Computed properties of BaCu2Si2N (I4/mmm)

This crystal was built from CaCo2Si2N (I4/mmm; itself a constructed crystal) by replacing Co by Cu, then replacing Ca by Ba.

Method
r2SCAN: meta-GGA DFT (our DFT code), gave the structure
HSE06: hybrid DFT (our DFT code), relaxed for itself
PBEsol: plane-wave DFT (our DFT code), relaxed for itself
MACE-MPA-0: machine-learned potential, relaxed for itself

Computing times, on virtual CPUs of a shared AMD EPYC server
Method | k-points | One run
r2SCAN (our DFT code) | 9×9×9 | 39 s on 1 CPU
r2SCAN (VASP) | 9×9×9 | not given
PBEsol (our DFT code) | 9×9×9 | 26 s on 1 CPU
r2SCAN+rVV10 (VASP) | 9×9×9 | not given
r2SCAN+SOC (VASP) | 9×9×9 | not given
HSE06 (our DFT code) | 7×7×7 | 31 s on 4 CPUs
MACE-MPA-0 | n/a | under 1 s on 1 CPU
One run is the wall time to compute the 6-atom cell from scratch, at fixed geometry with those k-points, plus any analysis of its bands, orbitals and charges, which differs between methods.

HSE06 tends to make a metal's bands too wide and its moments too large, so a GGA is often nearer to measurement. The density of states is a broadened average over interpolated bands, and can be 20% or more from the value at the Fermi level itself.

Properties
Property | Method and value
Formation energy (eV/atom) | r2SCAN gives −0.543, HSE06 gives −0.446, PBEsol gives −0.550, MACE-MPA-0 gives −0.526
Volume per atom (Å³) | r2SCAN gives 16.53, HSE06 gives 16.74, PBEsol gives 16.15, MACE-MPA-0 gives 17.09
Bulk modulus (GPa) | HSE06 gives 92, PBEsol gives 105, MACE-MPA-0 gives 81
Density of states at E_F (states/eV per atom) | r2SCAN gives 0.29, HSE06 gives 0.24, PBEsol gives 0.30
Shear modulus (GPa) | HSE06 gives 51, PBEsol gives 49, MACE-MPA-0 gives 42
Debye temperature from elasticity (K) | HSE06 gives 395, PBEsol gives 386, MACE-MPA-0 gives 358

It has no band gap in r2SCAN. It has none in HSE06 either.

Stability
At 0 K, r2SCAN finds no imaginary vibration at the zone centre.

Structure
The crystal is tetragonal (I4/mmm). Its primitive cell in POSCAR format:
BaCu2Si2N
1.0
0 4.0843 0
4.0843 0 0
-2.0422 -2.0422 -5.9472
N Si Ba Cu
1 2 1 2
Direct
0.5 0.5 0
0.6451 0.6451 0.2902
0.3549 0.3549 0.7098
0 0 0
0.25 0.75 0.5
0.75 0.25 0.5